Relaxed point defects in In2AlP3 (I-4m2)

Each is one defect in a periodic cell, named by the atoms that it adds and removes. Nearby atoms may have rearranged, and its site needn't be the most stable one. Unless it was free, the lattice is the bulk crystal's, which may come from another functional.

Cu in place of one Al atom (Al8CuIn18P27, charge +1, atomic moments summing to 0.6 μB), loosely relaxed in r2SCAN:
54
Lattice="12.2037 0 0 0 12.2037 0 6.1018 6.1018 8.652" pbc="T T T"
Al 8.137 0.014 0.012
Al 12.2 4.082 0.011
Cu 12.199 12.201 0.001
P 2.069 8.105 1.249
P 2.017 12.18 1.161
P 10.226 12.214 1.197
P 2.058 4.057 1.26
P 6.112 4.051 1.273
P 10.169 4.068 1.276
P 6.122 8.108 1.267
P 10.191 8.115 1.252
P 6.101 12.184 1.279
In 2.002 1.986 2.753
In 6.08 2.013 2.805
In 10.13 1.987 2.771
In 2.033 6.075 2.809
In 6.099 6.077 2.808
In 10.145 6.085 2.823
In 2.009 10.143 2.757
In 6.093 10.136 2.797
In 10.165 10.16 2.765
P 4.078 6.107 4.336
P 8.125 6.092 4.341
P 12.209 6.103 4.31
P 4.063 10.166 4.313
P 8.137 10.155 4.307
P 12.207 10.18 4.289
P 4.053 14.244 4.321
P 8.123 14.228 4.312
P 12.195 14.223 4.284
In 12.183 8.129 5.813
In 8.116 12.184 5.82
In 12.185 12.198 5.82
In 16.241 12.198 5.83
In 12.193 16.245 5.801
In 8.087 8.104 5.873
In 16.245 8.11 5.872
In 8.088 16.229 5.857
In 16.261 16.276 5.868
P 6.084 12.207 7.348
P 10.156 12.212 7.35
P 10.173 16.267 7.341
P 10.163 8.152 7.357
P 14.207 8.163 7.378
P 14.214 12.221 7.36
P 6.114 16.333 7.436
P 14.217 16.291 7.377
P 6.082 8.115 7.456
Al 10.189 6.091 8.611
Al 10.188 10.18 8.634
Al 14.24 10.194 8.648
Al 6.122 14.239 8.625
Al 10.201 14.237 8.626
Al 14.247 14.243 8.639

Co in place of one Al atom (Al8CoIn18P27, atomic moments summing to 1.8 μB), relaxed in r2SCAN:
54
Lattice="12.2037 0 0 0 12.2037 0 6.1018 6.1018 8.652" pbc="T T T"
Al 8.152 0.009 0.007
Al 0.015 4.098 0.015
Al 8.152 4.094 0.003
P 2.008 12.208 1.167
P 10.244 12.192 1.185
P 2.064 4.069 1.274
P 6.122 4.056 1.28
P 10.184 4.058 1.281
P 2.057 8.115 1.256
P 6.118 8.112 1.275
P 10.184 8.117 1.268
P 6.116 12.184 1.281
In 2.018 2.001 2.766
In 6.09 2.014 2.816
In 10.146 1.978 2.765
In 2.04 6.091 2.821
In 6.104 6.083 2.826
In 10.146 6.086 2.821
In 6.088 10.144 2.811
In 2.001 10.166 2.754
In 10.152 10.176 2.763
P 12.204 6.105 4.321
P 4.046 10.151 4.322
P 8.133 10.155 4.319
P 12.197 10.183 4.291
P 4.05 14.238 4.322
P 8.134 14.239 4.32
P 12.196 14.233 4.286
P 4.078 6.097 4.351
P 8.133 6.094 4.357
In 12.192 8.145 5.822
In 8.114 12.195 5.825
In 12.182 12.206 5.819
In 16.245 12.193 5.832
In 12.188 16.248 5.819
In 8.097 8.122 5.875
In 16.268 8.105 5.887
In 8.078 16.248 5.878
In 16.276 16.256 5.879
P 10.168 8.166 7.365
P 14.218 8.159 7.386
P 6.082 12.219 7.361
P 10.154 12.226 7.364
P 14.212 12.223 7.367
P 10.161 16.291 7.36
P 14.217 16.287 7.375
P 6.103 8.111 7.477
P 6.088 16.347 7.458
Co 6.129 6.13 8.648
Al 10.198 6.12 8.629
Al 10.195 10.195 8.646
Al 14.248 14.25 8.648
Al 6.11 14.255 8.636
Al 10.194 14.258 8.638

Co in place of one Al atom (Al8CoIn18P27, charge +2), loosely relaxed in r2SCAN:
54
Lattice="12.2037 0 0 0 12.2037 0 6.1018 6.1018 8.652" pbc="T T T"
Al 12.208 4.085 0.03
Al 12.221 8.157 0.055
P 1.908 12.176 1.145
P 10.353 12.185 1.107
P 2.058 4.052 1.25
P 6.118 4.048 1.257
P 10.167 4.055 1.255
P 2.076 8.117 1.268
P 6.128 8.115 1.268
P 10.177 8.117 1.268
P 6.13 12.189 1.258
In 1.994 2.029 2.794
In 6.089 2.019 2.787
In 10.164 2.016 2.783
In 2.021 6.071 2.811
In 6.099 6.076 2.78
In 10.157 6.075 2.815
In 2.016 10.132 2.804
In 6.113 10.149 2.782
In 10.194 10.147 2.784
P 4.082 6.106 4.31
P 8.12 6.088 4.322
P 12.199 6.099 4.312
P 4.09 10.191 4.314
P 8.142 10.175 4.315
P 12.207 10.187 4.318
P 4.069 14.243 4.315
P 8.114 14.221 4.317
P 12.187 14.229 4.306
In 8.129 8.098 5.832
In 12.174 8.125 5.813
In 16.232 8.116 5.824
In 8.118 12.194 5.843
In 12.181 12.206 5.848
In 16.248 12.213 5.846
In 8.113 16.273 5.85
In 12.175 16.264 5.813
In 16.242 16.297 5.845
P 10.153 8.161 7.373
P 14.218 8.177 7.36
P 6.083 12.238 7.372
P 10.15 12.221 7.367
P 14.217 12.235 7.364
P 10.156 16.271 7.374
P 14.215 16.281 7.364
P 6.072 8.01 7.483
P 6.078 16.457 7.523
Co 6.142 6.144 8.64
Al 10.184 6.109 8.596
Al 14.256 6.122 8.581
Al 10.196 10.196 8.638
Al 14.238 10.208 8.635
Al 10.208 14.238 8.643
Al 14.244 14.249 8.643

Co in place of one Al atom (Al8CoIn18P27, charge -2, atomic moments summing to 1.8 μB), relaxed in r2SCAN:
54
Lattice="12.2037 0 0 0 12.2037 0 6.1018 6.1018 8.652" pbc="T T T"
Al 4.04 12.224 0.04
Al 8.164 12.233 0.045
Co 12.172 12.184 0.017
P 1.97 12.195 1.165
P 10.209 12.197 1.222
P 2.051 4.05 1.264
P 6.122 4.053 1.274
P 10.195 4.053 1.259
P 2.054 8.114 1.267
P 6.128 8.119 1.277
P 10.203 8.121 1.265
P 6.106 12.197 1.27
In 2.044 1.942 2.742
In 2.048 10.226 2.734
In 6.096 2.007 2.829
In 10.151 1.969 2.755
In 2.045 6.078 2.81
In 6.094 6.081 2.836
In 10.14 6.081 2.805
In 6.094 10.17 2.815
In 10.144 10.208 2.76
P 12.199 6.1 4.319
P 4.051 10.154 4.321
P 8.14 10.15 4.318
P 12.209 10.169 4.277
P 4.049 14.245 4.327
P 12.209 14.232 4.285
P 8.155 14.254 4.317
P 4.066 6.11 4.364
P 8.132 6.106 4.358
In 12.181 8.148 5.831
In 8.106 12.2 5.812
In 12.183 12.195 5.808
In 16.272 12.196 5.827
In 12.182 16.244 5.833
In 8.04 8.143 5.901
In 16.328 8.15 5.909
In 8.061 16.248 5.885
In 16.317 16.252 5.887
P 10.151 8.151 7.373
P 14.216 8.155 7.376
P 6.095 12.216 7.374
P 10.152 12.227 7.365
P 14.221 12.233 7.366
P 6.096 16.337 7.433
P 10.151 16.298 7.376
P 14.222 16.307 7.374
P 6.092 8.065 7.477
Al 6.123 10.141 8.597
Al 10.182 10.181 8.644
Al 14.259 10.187 8.644
Al 6.132 14.281 8.598
Al 10.186 14.263 8.648
Al 14.267 14.271 8.647

Co in place of one Al atom (Al8CoIn18P27, charge -4), relaxed in r2SCAN:
54
Lattice="12.2037 0 0 0 12.2037 0 6.1018 6.1018 8.652" pbc="T T T"
Al 8.146 4.083 -0.001
Al 4.015 12.214 0.059
Al 8.233 12.233 0.061
P 10.406 12.2 1.03
P 1.896 12.177 1.089
P 2.031 4.04 1.258
P 10.181 4.04 1.262
P 6.104 4.056 1.29
P 2.049 8.106 1.273
P 6.113 8.118 1.28
P 10.19 8.127 1.269
P 6.129 12.19 1.25
In 2.046 10.255 2.714
In 10.118 10.307 2.687
In 2.029 14.098 2.697
In 10.122 14.067 2.692
In 2.029 6.064 2.817
In 10.11 6.077 2.805
In 6.102 10.182 2.818
In 6.083 14.191 2.839
In 6.073 6.089 2.865
P 12.175 6.084 4.322
P 8.145 10.136 4.311
P 4.051 10.168 4.314
P 12.191 10.156 4.258
P 12.188 14.226 4.257
P 4.024 14.258 4.321
P 8.146 14.254 4.314
P 4.041 6.103 4.383
P 8.114 6.093 4.379
In 12.156 8.144 5.825
In 8.081 12.195 5.793
In 12.182 12.189 5.775
In 16.271 12.216 5.815
In 12.167 16.221 5.834
In 7.988 8.139 5.933
In 16.342 8.168 5.917
In 7.956 16.226 5.939
In 16.393 16.228 5.95
P 10.147 12.217 7.347
P 10.129 8.145 7.378
P 14.198 8.167 7.366
P 6.077 12.242 7.379
P 14.21 12.229 7.359
P 10.128 16.29 7.376
P 14.217 16.302 7.371
P 6.063 8.021 7.536
P 6.088 16.51 7.599
Co 6.146 6.158 8.631
Al 6.103 10.133 8.574
Al 10.165 10.177 8.645
Al 6.117 14.341 8.576
Al 10.17 14.257 8.641
Al 14.261 14.273 8.647

Co in place of one Al atom (Al8CoIn18P27, charge -3, atomic moments summing to 1 μB), loosely relaxed in r2SCAN:
54
Lattice="12.2037 0 0 0 12.2037 0 6.1018 6.1018 8.652" pbc="T T T"
Al 8.159 4.081 0.001
Al 4.038 12.228 0.046
Al 8.211 12.221 0.073
P 1.919 12.198 1.091
P 10.346 12.199 1.122
P 2.06 4.053 1.267
P 6.123 4.057 1.292
P 10.198 4.053 1.261
P 2.056 8.114 1.255
P 6.123 8.112 1.282
P 10.198 8.115 1.254
P 6.119 12.185 1.271
In 2.045 1.917 2.713
In 10.139 1.922 2.716
In 2.039 10.247 2.705
In 10.141 10.245 2.707
In 2.045 6.082 2.813
In 10.133 6.082 2.808
In 6.099 10.167 2.826
In 6.099 14.2 2.838
In 6.096 6.085 2.86
P 12.198 6.09 4.319
P 4.044 10.144 4.322
P 8.155 10.147 4.311
P 12.204 10.158 4.265
P 12.205 14.233 4.266
P 4.048 14.254 4.331
P 8.155 14.255 4.321
P 4.061 6.098 4.376
P 8.135 6.1 4.375
In 12.189 8.141 5.826
In 8.1 12.198 5.804
In 12.188 12.193 5.78
In 16.271 12.199 5.817
In 12.188 16.232 5.832
In 8.022 8.144 5.929
In 16.355 8.137 5.936
In 8.029 16.239 5.927
In 16.351 16.24 5.935
P 10.161 12.221 7.349
P 10.16 8.156 7.373
P 14.22 8.153 7.384
P 6.087 12.216 7.371
P 14.215 12.22 7.357
P 10.16 16.298 7.381
P 14.221 16.297 7.386
P 6.101 16.444 7.519
P 6.099 8.015 7.553
Co 6.108 6.105 8.648
Al 6.129 10.134 8.597
Al 10.189 10.184 8.646
Al 6.122 14.309 8.568
Al 10.188 14.257 8.639
Al 14.261 14.257 8.645

Co in place of one Al atom (Al8CoIn18P27, charge -1, atomic moments summing to 2.5 μB), relaxed in r2SCAN:
54
Lattice="12.2037 0 0 0 12.2037 0 6.1018 6.1018 8.652" pbc="T T T"
Al 4.074 0.02 0.021
Al 8.175 0.015 0.014
P 2.025 12.187 1.225
P 10.233 12.184 1.211
P 10.193 4.048 1.264
P 2.05 4.052 1.268
P 6.121 4.053 1.273
P 2.048 8.12 1.269
P 6.12 8.119 1.273
P 10.189 8.115 1.271
P 6.129 12.188 1.268
In 2.033 1.98 2.774
In 6.094 2.008 2.815
In 10.152 1.971 2.767
In 2.029 6.082 2.81
In 6.089 6.083 2.823
In 10.14 6.076 2.808
In 2.032 10.186 2.774
In 6.098 10.159 2.812
In 10.154 10.19 2.766
P 4.059 6.098 4.345
P 8.126 6.097 4.348
P 12.191 6.093 4.32
P 4.058 10.162 4.321
P 8.145 10.16 4.318
P 12.199 10.162 4.298
P 4.056 14.248 4.323
P 8.141 14.245 4.32
P 12.199 14.232 4.296
In 12.182 8.133 5.834
In 8.108 12.199 5.826
In 12.183 12.193 5.819
In 16.26 12.202 5.83
In 12.176 16.246 5.835
In 8.078 8.137 5.868
In 16.287 8.136 5.868
In 8.071 16.253 5.876
In 16.289 16.257 5.876
P 6.083 8.128 7.419
P 10.151 8.153 7.373
P 14.221 8.152 7.373
P 6.085 12.232 7.374
P 10.153 12.224 7.369
P 14.219 12.224 7.369
P 6.08 16.338 7.431
P 10.148 16.296 7.379
P 14.214 16.291 7.372
Co 6.134 6.135 8.649
Al 6.12 10.177 8.622
Al 10.184 10.185 8.647
Al 14.258 10.184 8.646
Al 6.115 14.279 8.627
Al 10.182 14.259 8.648
Al 14.257 14.257 8.648

Co in place of one Al atom (Al8CoIn18P27, charge +1, atomic moments summing to 1.1 μB), relaxed in r2SCAN:
54
Lattice="12.2037 0 0 0 12.2037 0 6.1018 6.1018 8.652" pbc="T T T"
Al 8.139 4.109 0.003
Al 12.196 4.084 0.03
Al 0.04 8.161 0.006
P 1.958 12.169 1.167
P 10.289 12.234 1.186
P 2.045 4.043 1.269
P 6.11 4.049 1.27
P 10.168 4.066 1.285
P 2.077 8.108 1.266
P 6.133 8.123 1.265
P 10.204 8.135 1.258
P 6.116 12.187 1.268
In 1.989 1.993 2.78
In 6.076 2.013 2.801
In 10.136 2.012 2.802
In 2.033 6.072 2.813
In 6.101 6.086 2.792
In 10.155 6.101 2.819
In 2.012 10.134 2.79
In 6.104 10.148 2.798
In 10.186 10.168 2.786
P 4.084 6.107 4.328
P 8.123 6.085 4.331
P 12.205 6.106 4.32
P 4.072 10.177 4.32
P 8.139 10.152 4.319
P 12.207 10.186 4.315
P 4.051 14.243 4.322
P 8.11 14.214 4.322
P 12.188 14.228 4.311
In 12.173 8.136 5.831
In 8.114 12.179 5.839
In 12.185 12.206 5.849
In 16.249 12.208 5.843
In 8.111 16.24 5.842
In 12.202 16.26 5.823
In 8.091 8.091 5.862
In 16.235 8.118 5.852
In 16.269 16.289 5.857
P 10.141 8.149 7.372
P 14.211 8.181 7.376
P 6.084 12.219 7.373
P 10.148 12.212 7.373
P 14.223 12.238 7.376
P 10.167 16.272 7.358
P 14.236 16.309 7.384
P 6.064 8.061 7.477
P 6.13 16.393 7.458
Co 6.12 6.122 8.648
Al 10.184 6.096 8.611
Al 14.261 6.144 8.637
Al 10.181 10.182 8.648
Al 10.208 14.243 8.639
Al 14.263 14.264 8.647

Fe in place of one Al atom (Al8FeIn18P27, charge -1, atomic moments summing to 3.5 μB), loosely relaxed in r2SCAN:
54
Lattice="12.2037 0 0 0 12.2037 0 6.1018 6.1018 8.652" pbc="T T T"
Al 4.081 0.016 0.013
Al 8.17 0.014 0.008
P 2.045 12.188 1.242
P 10.225 12.184 1.214
P 2.054 4.054 1.264
P 6.122 4.055 1.277
P 10.187 4.054 1.267
P 2.053 8.113 1.266
P 6.121 8.114 1.275
P 10.184 8.111 1.272
P 6.129 12.185 1.267
In 2.033 1.991 2.78
In 6.1 2.009 2.813
In 10.148 1.976 2.769
In 2.024 6.079 2.809
In 6.088 6.083 2.827
In 10.143 6.077 2.813
In 2.035 10.173 2.78
In 6.098 10.154 2.812
In 10.149 10.183 2.772
P 4.055 6.097 4.343
P 8.126 6.096 4.345
P 12.192 6.094 4.32
P 4.061 10.164 4.321
P 8.141 10.166 4.322
P 12.199 10.16 4.301
P 4.063 14.243 4.32
P 8.139 14.243 4.321
P 12.195 14.231 4.298
In 12.179 8.129 5.833
In 8.11 12.203 5.829
In 12.183 12.193 5.816
In 16.253 12.201 5.83
In 12.176 16.249 5.829
In 8.093 8.137 5.863
In 16.273 8.138 5.862
In 8.076 16.252 5.874
In 16.282 16.251 5.871
P 6.084 8.149 7.399
P 10.156 8.158 7.38
P 14.212 8.157 7.376
P 6.081 12.233 7.373
P 10.156 12.225 7.366
P 14.214 12.224 7.369
P 6.08 16.329 7.429
P 10.153 16.289 7.375
P 14.21 16.288 7.37
Fe 6.144 6.147 8.647
Al 6.117 10.185 8.628
Al 10.188 10.19 8.648
Al 14.255 10.188 8.649
Al 6.114 14.273 8.633
Al 10.187 14.256 8.647
Al 14.255 14.256 8.647

Fe in place of one Al atom (Al8FeIn18P27, charge +1, atomic moments summing to 3.6 μB), relaxed in r2SCAN:
54
Lattice="12.2037 0 0 0 12.2037 0 6.1018 6.1018 8.652" pbc="T T T"
Al 0.012 4.106 0.016
Al 8.15 4.093 0.004
P 2.046 12.199 1.231
P 10.221 12.188 1.218
P 2.061 4.059 1.272
P 6.121 4.056 1.275
P 10.185 4.056 1.278
P 2.056 8.128 1.257
P 6.119 8.112 1.268
P 10.183 8.121 1.271
P 6.119 12.183 1.282
In 2.018 2.019 2.798
In 6.092 2.016 2.804
In 10.148 2.002 2.792
In 2.033 6.089 2.807
In 6.107 6.083 2.809
In 10.157 6.081 2.818
In 2.002 10.14 2.793
In 6.091 10.137 2.801
In 10.155 10.15 2.794
P 4.079 6.096 4.328
P 8.136 6.095 4.339
P 12.211 6.112 4.321
P 4.063 10.167 4.32
P 8.129 10.17 4.32
P 12.196 10.182 4.314
P 4.067 14.232 4.321
P 8.127 14.23 4.321
P 12.195 14.24 4.305
In 8.118 8.122 5.844
In 12.188 8.137 5.835
In 16.24 8.106 5.849
In 8.116 12.195 5.838
In 12.183 12.209 5.833
In 16.237 12.194 5.84
In 12.181 16.262 5.825
In 16.25 16.258 5.847
In 8.101 16.25 5.851
P 6.094 8.15 7.412
P 10.158 8.164 7.369
P 14.228 8.158 7.385
P 6.079 12.223 7.36
P 10.156 12.225 7.367
P 14.213 12.223 7.374
P 6.083 16.324 7.426
P 10.155 16.29 7.364
P 14.222 16.287 7.371
Fe 6.129 6.13 8.648
Al 10.205 6.116 8.627
Al 14.239 6.107 8.645
Al 10.192 10.194 8.646
Al 6.106 14.24 8.65
Al 14.247 14.249 8.648
Al 10.194 14.254 8.638

Fe in place of one Al atom (Al8FeIn18P27, charge -3, atomic moments summing to 2.1 μB), relaxed in r2SCAN:
54
Lattice="12.2037 0 0 0 12.2037 0 6.1018 6.1018 8.652" pbc="T T T"
Al 8.176 12.232 0.049
Al 4.033 12.233 0.055
P 1.934 12.209 1.114
P 10.248 12.177 1.179
P 10.198 4.044 1.251
P 2.05 4.051 1.27
P 6.122 4.056 1.278
P 2.051 8.122 1.27
P 6.125 8.116 1.281
P 10.197 8.108 1.268
P 6.114 12.199 1.272
In 10.154 1.938 2.724
In 10.143 10.217 2.749
In 2.063 10.269 2.712
In 2.058 14.122 2.727
In 6.109 2.007 2.838
In 2.045 6.082 2.811
In 10.127 6.066 2.81
In 6.094 10.178 2.818
In 6.089 6.081 2.851
P 12.194 6.095 4.321
P 4.048 10.152 4.32
P 8.143 10.163 4.31
P 12.215 10.162 4.267
P 4.056 14.246 4.332
P 12.21 14.228 4.271
P 8.167 14.271 4.322
P 4.058 6.116 4.375
P 8.126 6.111 4.374
In 12.182 8.149 5.831
In 8.105 12.214 5.807
In 12.181 12.191 5.793
In 16.278 12.197 5.823
In 12.166 16.231 5.831
In 8.017 8.164 5.915
In 16.369 8.168 5.93
In 16.317 16.247 5.893
In 8.038 16.259 5.918
P 10.149 8.153 7.372
P 14.222 8.151 7.371
P 6.095 12.216 7.372
P 10.156 12.225 7.364
P 14.218 12.227 7.361
P 10.144 16.303 7.39
P 14.208 16.301 7.372
P 6.105 8.037 7.529
P 6.073 16.349 7.463
Al 6.129 10.135 8.589
Al 10.178 10.179 8.647
Al 14.26 10.179 8.642
Al 6.13 14.278 8.596
Al 10.18 14.262 8.65
Al 14.263 14.265 8.646
Fe 18.285 18.286 8.646

Fe in place of one Al atom (Al8FeIn18P27, charge -2, atomic moments summing to 2.7 μB), relaxed in r2SCAN:
54
Lattice="12.2037 0 0 0 12.2037 0 6.1018 6.1018 8.652" pbc="T T T"
Al 8.175 0.019 0.027
Al 4.071 12.227 0.039
P 2.021 12.19 1.185
P 10.22 12.184 1.201
P 10.193 4.049 1.263
P 2.05 4.051 1.267
P 6.122 4.057 1.278
P 2.051 8.116 1.274
P 6.121 8.117 1.279
P 10.189 8.115 1.273
P 6.13 12.19 1.27
In 2.047 1.948 2.743
In 2.049 10.223 2.745
In 6.091 2.005 2.825
In 10.147 1.952 2.753
In 2.039 6.078 2.813
In 6.087 6.084 2.843
In 10.131 6.076 2.809
In 6.092 10.166 2.819
In 10.142 10.213 2.755
P 12.191 6.092 4.32
P 4.047 10.15 4.32
P 8.142 10.151 4.317
P 12.206 10.16 4.279
P 4.047 14.247 4.325
P 12.207 14.231 4.28
P 8.145 14.25 4.321
P 4.057 6.107 4.364
P 8.127 6.107 4.363
In 12.179 8.142 5.829
In 8.104 12.196 5.816
In 12.184 12.19 5.799
In 16.265 12.195 5.821
In 12.177 16.237 5.833
In 8.048 8.151 5.899
In 16.323 8.154 5.898
In 16.313 16.246 5.887
In 8.052 16.25 5.891
P 10.152 8.154 7.376
P 14.217 8.154 7.369
P 6.085 12.233 7.371
P 10.156 12.226 7.363
P 14.217 12.225 7.363
P 6.08 16.323 7.442
P 10.15 16.297 7.379
P 14.216 16.292 7.37
P 6.087 8.124 7.457
Fe 6.125 6.127 8.648
Al 6.123 10.175 8.603
Al 10.182 10.184 8.647
Al 14.259 10.182 8.644
Al 6.12 14.277 8.616
Al 10.181 14.261 8.65
Al 14.259 14.26 8.647

Fe in place of one Al atom (Al8FeIn18P27, atomic moments summing to 4.2 μB), loosely relaxed in r2SCAN:
54
Lattice="12.2037 0 0 0 12.2037 0 6.1018 6.1018 8.652" pbc="T T T"
Al 0.015 8.156 0.005
P 2.045 12.181 1.244
P 10.22 12.181 1.223
P 2.058 4.055 1.266
P 6.121 4.054 1.271
P 10.185 4.058 1.267
P 2.06 8.113 1.269
P 6.123 8.116 1.269
P 10.183 8.111 1.271
P 6.131 12.184 1.268
In 2.026 2.01 2.795
In 6.096 2.013 2.803
In 10.158 2.007 2.79
In 2.026 6.078 2.811
In 6.094 6.083 2.809
In 10.153 6.079 2.816
In 2.02 10.147 2.798
In 6.095 10.149 2.803
In 10.161 10.154 2.794
P 4.067 6.098 4.327
P 8.125 6.098 4.334
P 12.198 6.099 4.321
P 4.064 10.169 4.32
P 8.132 10.17 4.32
P 12.198 10.171 4.316
P 4.068 14.237 4.32
P 8.13 14.232 4.321
P 12.199 14.23 4.31
In 8.11 8.129 5.848
In 12.178 8.13 5.832
In 16.248 8.125 5.844
In 8.113 12.198 5.839
In 12.182 12.198 5.834
In 16.249 12.199 5.838
In 12.179 16.258 5.827
In 16.254 16.265 5.848
In 8.105 16.26 5.852
P 6.076 8.148 7.399
P 10.154 8.16 7.377
P 14.213 8.163 7.373
P 6.08 12.234 7.374
P 10.152 12.225 7.372
P 14.217 12.225 7.372
P 6.076 16.323 7.42
P 10.157 16.288 7.375
P 14.212 16.287 7.371
Fe 6.13 6.132 8.648
Al 10.195 6.118 8.646
Al 14.257 6.119 8.637
Al 6.118 10.197 8.649
Al 10.191 10.192 8.647
Al 14.252 10.193 8.648
Al 10.191 14.254 8.646
Al 14.253 14.254 8.646

Mn in place of one In atom (Al9In17MnP27, charge +4, atomic moments summing to 2.4 μB), loosely relaxed in r2SCAN:
54
Lattice="12.2037 0 0 0 12.2037 0 6.1018 6.1018 8.652" pbc="T T T"
Al 8.128 0.007 0.003
P 2.075 4.071 1.266
P 6.13 4.052 1.29
P 10.194 4.077 1.27
P 2.055 8.133 1.264
P 6.122 8.126 1.261
P 10.195 8.141 1.261
P 2.035 12.19 1.273
P 6.103 12.183 1.274
P 10.178 12.201 1.27
In 2.048 1.996 2.799
In 6.09 1.994 2.813
In 10.153 2.008 2.803
In 2.024 6.083 2.801
In 6.09 6.078 2.806
In 10.161 6.105 2.798
In 6.095 10.138 2.808
In 2.015 10.16 2.82
In 10.151 10.185 2.811
P 4.086 6.122 4.326
P 8.159 6.118 4.323
P 12.223 6.126 4.33
P 4.066 10.175 4.315
P 8.146 10.163 4.324
P 4.067 14.253 4.327
P 8.147 14.251 4.32
P 12.209 14.077 4.421
P 12.201 10.377 4.457
In 8.108 8.119 5.845
In 16.259 8.126 5.847
In 8.137 12.192 5.805
Mn 12.224 12.234 5.846
In 16.254 12.192 5.814
In 8.097 16.264 5.826
In 16.243 16.267 5.837
In 12.181 8.156 5.88
In 12.177 16.257 5.861
P 10.326 12.199 7.248
P 14.099 12.216 7.287
P 10.152 8.143 7.376
P 14.241 8.141 7.371
P 6.102 8.172 7.381
P 6.104 12.235 7.364
P 6.1 16.308 7.372
P 10.155 16.282 7.37
P 14.23 16.301 7.367
Al 18.295 6.119 8.648
Al 10.226 10.15 8.637
Al 14.226 10.144 8.648
Al 6.122 10.193 8.649
Al 10.193 14.235 8.622
Al 6.107 14.255 8.638
Al 14.226 14.278 8.635
Al 10.166 18.303 8.651

Mn in place of one In atom (Al9In17MnP27, charge +2, atomic moments summing to 2.5 μB), loosely relaxed in r2SCAN:
54
Lattice="12.2037 0 0 0 12.2037 0 6.1018 6.1018 8.652" pbc="T T T"
Al 8.123 4.05 0.011
Al 4.123 4.057 0.004
Al 8.127 8.176 0.009
P 2.055 12.188 1.247
P 10.185 12.191 1.248
P 6.124 4.04 1.306
P 2.063 4.071 1.268
P 10.198 4.073 1.275
P 2.051 8.127 1.258
P 6.118 8.122 1.281
P 10.2 8.132 1.268
P 6.117 12.181 1.273
In 2.035 1.996 2.785
In 10.151 1.997 2.791
In 2.029 6.097 2.803
In 6.092 6.083 2.822
In 10.161 6.104 2.81
In 6.088 10.148 2.819
In 2.016 10.167 2.796
In 10.151 10.183 2.796
In 6.092 14.194 2.831
P 4.062 6.104 4.323
P 8.143 6.1 4.326
P 12.212 6.114 4.33
P 4.045 10.173 4.318
P 8.148 10.168 4.327
P 4.045 14.247 4.322
P 8.151 14.243 4.327
P 12.197 10.375 4.392
P 12.209 14.088 4.359
In 8.117 8.122 5.838
In 16.258 8.125 5.839
In 8.17 12.195 5.823
Mn 12.227 12.235 5.839
In 16.218 12.197 5.823
In 8.115 16.269 5.844
In 16.254 16.27 5.844
In 12.181 8.181 5.858
In 12.184 16.233 5.857
P 10.328 12.206 7.305
P 14.099 12.22 7.346
P 6.09 8.168 7.369
P 10.155 8.157 7.374
P 14.223 8.152 7.366
P 6.093 12.231 7.353
P 6.088 16.299 7.372
P 10.159 16.278 7.378
P 14.224 16.288 7.373
Al 6.118 6.126 8.633
Al 10.195 6.108 8.637
Al 14.237 6.114 8.639
Al 6.126 10.191 8.641
Al 6.12 14.263 8.635
Al 10.204 14.252 8.644

Mn in place of one In atom (Al9In17MnP27, atomic moments summing to 3.7 μB), loosely relaxed in r2SCAN:
54
Lattice="12.2037 0 0 0 12.2037 0 6.1018 6.1018 8.652" pbc="T T T"
Al 8.141 8.172 0.009
P 6.106 4.047 1.291
P 2.046 4.066 1.252
P 10.176 4.057 1.266
P 2.053 8.123 1.266
P 6.12 8.128 1.292
P 10.196 8.116 1.272
P 2.064 12.188 1.254
P 6.129 12.187 1.272
P 10.204 12.19 1.266
In 2.05 2.022 2.784
In 6.122 2.003 2.814
In 2.017 6.089 2.799
In 6.088 6.086 2.816
In 10.154 6.083 2.811
In 6.075 10.159 2.817
In 10.175 10.151 2.819
In 14.181 10.163 2.816
In 10.204 14.193 2.829
P 4.054 6.107 4.323
P 8.127 6.095 4.329
P 12.195 6.112 4.321
P 4.042 10.173 4.323
P 8.129 10.16 4.319
P 4.087 14.25 4.315
P 8.167 14.232 4.332
P 12.182 10.31 4.401
P 12.277 14.139 4.381
In 8.113 8.126 5.841
In 16.241 8.136 5.836
In 12.165 8.176 5.823
In 8.172 12.181 5.843
Mn 12.204 12.235 5.841
In 16.213 12.209 5.83
In 12.206 16.242 5.83
In 8.131 16.261 5.847
In 16.257 16.272 5.838
P 10.29 12.199 7.317
P 14.117 12.267 7.326
P 10.149 8.145 7.376
P 6.076 8.158 7.367
P 14.207 8.166 7.367
P 6.089 12.225 7.355
P 6.091 16.29 7.369
P 10.174 16.273 7.369
P 14.232 16.307 7.382
Al 6.13 6.121 8.638
Al 10.2 6.102 8.64
Al 6.108 10.191 8.635
Al 10.19 10.186 8.633
Al 14.201 10.193 8.634
Al 10.203 14.223 8.638
Al 6.123 14.252 8.643
Al 14.255 6.131 8.651

Mn in place of one In atom (Al9In17MnP27, charge -2, atomic moments summing to 3.9 μB), relaxed in r2SCAN:
54
Lattice="12.2037 0 0 0 12.2037 0 6.1018 6.1018 8.652" pbc="T T T"
Al 0.02 0.023 0.012
Al 0.021 4.096 0.001
Al 0.029 8.146 0.002
P 2.048 4.037 1.27
P 10.183 4.042 1.25
P 6.119 4.053 1.255
P 2.069 8.141 1.265
P 6.126 8.125 1.259
P 10.187 8.137 1.254
P 2.058 12.202 1.28
P 6.119 12.186 1.27
P 10.186 12.191 1.272
In 6.116 2.026 2.809
In 10.282 2.029 2.835
In 1.998 6.09 2.783
In 6.09 6.087 2.797
In 10.184 6.093 2.77
In 6.072 10.144 2.819
In 10.207 10.155 2.824
In 14.162 10.156 2.831
In 14.174 2.034 2.855
P 4.045 6.108 4.318
P 8.147 6.096 4.313
P 12.186 6.104 4.328
P 4.032 10.205 4.329
P 8.135 10.186 4.312
P 4.07 14.225 4.317
P 8.171 14.213 4.3
P 12.181 10.284 4.379
P 12.229 14.08 4.439
In 8.125 8.142 5.831
In 12.187 8.192 5.789
In 16.236 8.154 5.838
In 8.141 16.243 5.827
In 12.215 16.2 5.782
In 16.25 16.258 5.839
In 8.178 12.203 5.874
Mn 12.186 12.176 5.882
In 16.202 12.224 5.905
P 10.226 12.21 7.348
P 14.125 12.241 7.334
P 6.083 8.157 7.374
P 10.164 8.156 7.371
P 14.202 8.166 7.381
P 6.099 12.221 7.375
P 6.1 16.295 7.373
P 10.179 16.285 7.362
P 14.216 16.298 7.378
Al 10.182 6.113 8.638
Al 14.261 6.129 8.647
Al 10.18 10.216 8.626
Al 14.263 10.239 8.618
Al 10.196 14.221 8.613
Al 14.258 14.23 8.603
